Relaxed structures: Pnma PdSi(101) on Fm-3m NaI(110)

4 cells of PdSi(101) on 4 of NaI(110), with [11-1] along [1-10]; the film is strained by +3.5% and −2.0% in the plane and −0.1% along its normal. The learned potential PET-MAD placed the film on the substrate, for up to three pairs of terminations. DFT then relaxed up to 6 Å on each side of the interface, with the rest of the substrate held and the rest of the film rigid, and the same atoms of each slab alone.

The interface (32 I, 32 Na, 48 Pd and 48 Si atoms), relaxed in r2SCAN+rVV10:
160
Lattice="-9.0239 0 0 -4.512 -12.7618 0 0 0 43.2" pbc="T T F"
I -11.278 -12.76 7.17
I -6.766 -12.76 7.17
I -11.278 -6.379 7.17
I -6.766 -6.379 7.17
Na -11.283 -9.566 7.429
Na -6.771 -9.566 7.429
Na -6.771 -3.185 7.429
Na -2.259 -3.185 7.429
Na -13.531 -12.759 9.361
Na -9.019 -12.759 9.361
Na -9.019 -6.378 9.361
Na -4.507 -6.378 9.361
I -9.025 -9.569 9.492
I -4.513 -9.569 9.492
I -9.025 -3.188 9.492
I -4.513 -3.188 9.492
Na -11.28 -9.571 11.712
Na -6.768 -9.571 11.712
I -6.768 -6.381 11.712
I -2.256 -6.381 11.712
Na -6.768 -3.19 11.712
Na -2.256 -3.19 11.712
I -6.768 0 11.712
I -2.256 0 11.712
I -9.024 -9.571 13.968
I -4.512 -9.571 13.968
Na -9.024 -6.381 13.968
Na -4.512 -6.381 13.968
I -9.024 -3.19 13.968
I -4.512 -3.19 13.968
Na -4.512 0 13.968
Na 0 0 13.968
Na -11.28 -9.571 16.224
Na -6.768 -9.571 16.224
I -6.768 -6.381 16.224
I -2.256 -6.381 16.224
Na -6.768 -3.19 16.224
Na -2.256 -3.19 16.224
I -6.768 0 16.224
I -2.256 0 16.224
I -4.44 -9.559 18.42
Na -9.047 -6.392 18.434
I -4.562 -3.188 18.423
Na -13.492 -12.739 18.503
I -8.928 -9.595 18.484
Na -4.532 -6.362 18.493
I -9.088 -3.17 18.468
Na -4.487 -0.022 18.499
Na -11.06 -9.588 20.645
Na -6.525 -9.56 20.695
I -11.254 -6.397 20.729
I -6.886 -6.387 20.703
Na -7.007 -3.166 20.701
Na -2.384 -3.216 20.671
I -6.699 -12.738 20.778
I -6.674 -0.004 20.839
I -4.768 -3.425 22.638
I -4.121 -9.534 22.753
Na -4.648 -6.475 22.894
Na -9.136 -6.254 22.991
Na -13.44 -12.601 23.12
I -9.486 -3.001 23.141
Na -4.279 -0.308 23.058
I -8.229 -9.448 23.286
Pd -7.199 -10.869 25.594
Pd -11.667 -10.803 25.644
Pd -8.348 -7.658 25.598
Pd -3.836 -7.586 25.649
Pd -9.394 -4.469 25.583
Pd -4.834 -4.423 25.57
Pd -1.535 -1.267 25.579
Si -2.617 -5.46 25.713
Pd -6.078 -1.2 25.657
Si -9.467 -11.821 25.804
Si -10.64 -8.543 25.777
Si -3.823 -2.159 25.772
Si -6.101 -6.678 26.095
Si -7.141 -3.516 26.199
Si -8.338 -0.309 26.182
Si -4.947 -9.89 26.255
Si -6.165 -12.291 27.145
Si -8.402 -5.898 27.144
Si -7.273 -9.081 27.19
Si -9.519 -2.7 27.19
Si -3.934 -4.049 27.733
Si -10.716 -10.432 27.783
Si -2.801 -7.202 27.787
Si -5.048 -0.872 27.803
Pd -10.726 -4.967 28.041
Pd -12.993 -11.387 28.083
Pd -8.481 -11.366 28.054
Pd -9.598 -8.226 28.053
Pd -5.114 -8.133 28.093
Pd -6.203 -5.013 28.051
Pd -7.364 -1.786 28.104
Pd -2.805 -1.845 28.066
Pd -10.726 -12.311 29.609
Pd -6.246 -12.295 29.603
Pd -11.864 -9.109 29.596
Pd -7.366 -9.12 29.625
Pd -8.499 -5.917 29.599
Pd -3.955 -5.923 29.607
Pd -9.613 -2.745 29.631
Pd -5.094 -2.744 29.596
Si -5.109 -10.043 29.843
Si -7.357 -3.684 29.837
Si -6.249 -6.844 29.867
Si -8.508 -0.467 29.87
Si -8.502 -11.392 30.44
Si -9.63 -8.201 30.44
Si -10.758 -5.011 30.44
Si -2.862 -1.821 30.44
Si -10.863 -10.54 31.327
Si -2.967 -7.35 31.327
Si -4.095 -4.159 31.327
Si -5.223 -0.969 31.327
Si -5.221 -11.88 31.9
Si -6.349 -8.69 31.9
Si -7.477 -5.499 31.9
Si -8.605 -2.309 31.9
Pd -4.101 -9.624 32.146
Pd -5.229 -6.433 32.146
Pd -6.357 -3.243 32.146
Pd -7.485 -0.052 32.146
Pd -8.632 -9.622 32.153
Pd -9.76 -6.432 32.153
Pd -1.864 -3.241 32.153
Pd -2.992 -0.051 32.153
Pd -6.37 -10.566 33.659
Pd -10.882 -10.526 33.688
Pd -7.498 -7.375 33.659
Pd -2.986 -7.336 33.688
Pd -8.626 -4.185 33.659
Pd -4.114 -4.146 33.688
Pd -5.242 -0.955 33.688
Pd -0.73 -0.995 33.659
Si -8.685 -11.507 34.004
Si -9.813 -8.316 34.004
Si -1.918 -5.126 34.004
Si -3.046 -1.935 34.004
Si -4.205 -9.67 34.584
Si -5.333 -6.479 34.584
Si -6.461 -3.289 34.584
Si -7.589 -0.099 34.584
Si -5.414 -12.043 35.566
Si -6.542 -8.853 35.566
Si -7.67 -5.662 35.566
Si -8.798 -2.472 35.566
Pd -12.196 -11.097 36.12
Pd -7.702 -11.113 36.109
Si -9.95 -10.126 36.061
Pd -8.83 -7.922 36.109
Pd -4.3 -7.906 36.12
Si -11.078 -6.935 36.061
Pd -9.958 -4.732 36.109
Pd -5.428 -4.716 36.12
Si -3.182 -3.745 36.061
Pd -6.556 -1.526 36.12
Pd -2.062 -1.541 36.109
Si -4.31 -0.554 36.061

The strained slab of Pnma PdSi(101) alone (48 Pd and 48 Si atoms), relaxed in r2SCAN+rVV10:
96
Lattice="-9.0239 0 0 -4.512 -12.7618 0 0 0 24" pbc="T T F"
Pd -11.647 -10.808 6.748
Pd -3.751 -7.622 6.748
Pd -4.88 -4.423 6.748
Pd -6.008 -1.239 6.748
Si -9.414 -11.801 6.816
Pd -7.163 -10.829 6.766
Si -10.541 -8.609 6.817
Pd -8.291 -7.636 6.767
Si -2.647 -5.419 6.816
Pd -9.42 -4.448 6.766
Si -3.773 -2.226 6.817
Pd -1.522 -1.254 6.767
Si -4.917 -9.882 7.275
Si -6.043 -6.689 7.277
Si -7.174 -3.5 7.274
Si -8.299 -0.309 7.277
Si -6.124 -12.251 8.289
Si -7.251 -9.061 8.287
Si -8.38 -5.87 8.289
Si -9.508 -2.681 8.287
Si -10.682 -10.428 8.877
Si -2.786 -7.235 8.876
Si -3.915 -4.047 8.877
Si -5.042 -0.854 8.876
Pd -12.977 -11.358 9.21
Pd -8.478 -11.41 9.196
Pd -9.607 -8.223 9.195
Pd -5.08 -8.17 9.209
Pd -10.734 -5.028 9.196
Pd -6.209 -4.978 9.21
Pd -7.336 -1.79 9.209
Pd -2.839 -1.841 9.195
Pd -10.724 -12.306 10.74
Pd -6.224 -12.307 10.739
Pd -11.851 -9.115 10.741
Pd -7.353 -9.114 10.739
Pd -8.481 -5.927 10.739
Pd -3.955 -5.925 10.74
Pd -9.609 -2.733 10.739
Pd -5.083 -2.734 10.741
Si -5.1 -10.046 10.972
Si -6.227 -6.856 10.97
Si -7.356 -3.665 10.971
Si -8.483 -0.475 10.97
Si -8.488 -11.39 11.562
Si -9.616 -8.2 11.562
Si -10.744 -5.009 11.562
Si -2.848 -1.819 11.562
Si -10.85 -10.538 12.449
Si -2.954 -7.348 12.449
Si -4.082 -4.157 12.449
Si -5.21 -0.967 12.449
Si -5.207 -11.879 13.022
Si -6.335 -8.688 13.022
Si -7.463 -5.498 13.022
Si -8.591 -2.307 13.022
Pd -8.618 -9.621 13.275
Pd -4.088 -9.622 13.267
Pd -9.746 -6.43 13.275
Pd -5.216 -6.431 13.267
Pd -6.344 -3.241 13.267
Pd -1.85 -3.24 13.275
Pd -7.472 -0.051 13.267
Pd -2.978 -0.049 13.275
Pd -6.356 -10.564 14.781
Pd -10.868 -10.525 14.809
Pd -7.484 -7.374 14.781
Pd -2.972 -7.334 14.809
Pd -8.612 -4.183 14.781
Pd -4.1 -4.144 14.809
Pd -5.228 -0.953 14.809
Pd -0.716 -0.993 14.781
Si -8.672 -11.505 15.125
Si -9.8 -8.314 15.125
Si -1.904 -5.124 15.125
Si -3.032 -1.933 15.125
Si -4.191 -9.668 15.706
Si -5.319 -6.478 15.706
Si -6.447 -3.287 15.706
Si -7.575 -0.097 15.706
Si -5.4 -12.042 16.688
Si -6.528 -8.851 16.688
Si -7.656 -5.661 16.688
Si -8.784 -2.47 16.688
Pd -12.182 -11.095 17.241
Pd -7.689 -11.111 17.231
Si -9.936 -10.124 17.183
Pd -8.817 -7.92 17.231
Pd -4.286 -7.905 17.241
Si -11.064 -6.934 17.183
Pd -9.945 -4.73 17.231
Pd -5.414 -4.714 17.241
Si -3.168 -3.743 17.183
Pd -6.542 -1.524 17.241
Pd -2.049 -1.539 17.231
Si -4.296 -0.553 17.183
